Relaxed structures from a DFT study of the reaction HCOOH* → HCOO* + H* on Mo(110) precovered with 6.2 O per nm²

They can include metastable forms and reference structures, such as a clean host or a free molecule. Learned potentials proposed many of the starting structures, and made any amorphous part.

A slab (Mo64O7), relaxed in rev-vdW-DF2 with the first 32 atoms held:
71
Lattice="10.9074 0 0 -3.6358 10.2836 0 0 0 25" pbc="T T F"
Mo 0 0 6
Mo 2.727 0 6
Mo 5.454 0 6
Mo 8.181 0 6
Mo -0.909 2.571 6
Mo 1.818 2.571 6
Mo 4.545 2.571 6
Mo 7.272 2.571 6
Mo -1.818 5.142 6
Mo 0.909 5.142 6
Mo 3.636 5.142 6
Mo 6.363 5.142 6
Mo -2.727 7.713 6
Mo 0 7.713 6
Mo 2.727 7.713 6
Mo 5.454 7.713 6
Mo 0.909 1.285 8.226
Mo 3.636 1.285 8.226
Mo 6.363 1.285 8.226
Mo 9.089 1.285 8.226
Mo 0 3.856 8.226
Mo 2.727 3.856 8.226
Mo 5.454 3.856 8.226
Mo 8.181 3.856 8.226
Mo -0.909 6.427 8.226
Mo 1.818 6.427 8.226
Mo 4.545 6.427 8.226
Mo 7.272 6.427 8.226
Mo -1.818 8.998 8.226
Mo 0.909 8.998 8.226
Mo 3.636 8.998 8.226
Mo 6.363 8.998 8.226
Mo 2.743 0.007 10.439
Mo 5.434 0.015 10.42
Mo 3.634 5.144 10.427
Mo 9.056 5.149 10.43
Mo -3.625 10.276 10.437
Mo 4.533 10.274 10.448
Mo 1.823 2.566 10.498
Mo 4.549 2.569 10.493
Mo 7.269 2.56 10.502
Mo 9.994 2.558 10.488
Mo 6.349 5.146 10.465
Mo 0.892 5.158 10.481
Mo -2.731 7.726 10.499
Mo -0.019 7.733 10.481
Mo 2.718 7.713 10.473
Mo 5.458 7.716 10.493
Mo -0.178 3.915 12.631
Mo 1.87 6.38 12.617
Mo 3.559 9.072 12.582
Mo 3.724 1.244 12.703
Mo 1.013 1.253 12.704
Mo 6.45 1.269 12.707
Mo 9.189 1.275 12.687
Mo 2.675 3.925 12.674
Mo 5.314 3.948 12.656
Mo 8.101 3.926 12.689
Mo -0.887 6.348 12.708
Mo 4.486 6.447 12.698
Mo 7.339 6.376 12.667
Mo 0.897 9.012 12.662
Mo -1.91 9.076 12.679
Mo 6.294 9.053 12.708
O -0.351 2.287 13.831
O 2.343 2.321 13.827
O 5.082 2.292 13.826
O 7.806 2.304 13.837
O 0.43 7.378 13.81
O 7.729 8.018 13.831
O 4.885 8.087 13.819
